Relaxed structures from a DFT study of a free-standing 0.7 nm thick (110) film of Nb (Im-3m); 3 atomic layers

They can include metastable forms, forms that only their symmetry keeps from distorting, and reference structures, such as a clean host or a free molecule. Many lattices were held, and may come from another functional.

A film (3 Nb atoms), relaxed in PBEsol:
3
Lattice="2.8751 0 0 -0.9584 2.7107 0 0 0 19.7" pbc="T T F"
Nb 0 0 7.613
Nb 0.958 1.355 9.85
Nb 0 0 12.087

A film (3 Nb atoms), relaxed in r2SCAN:
3
Lattice="2.8751 0 0 -0.9584 2.7107 0 0 0 19.7" pbc="T T F"
Nb 0 0 7.569
Nb 0.958 1.355 9.85
Nb 0 0 12.131
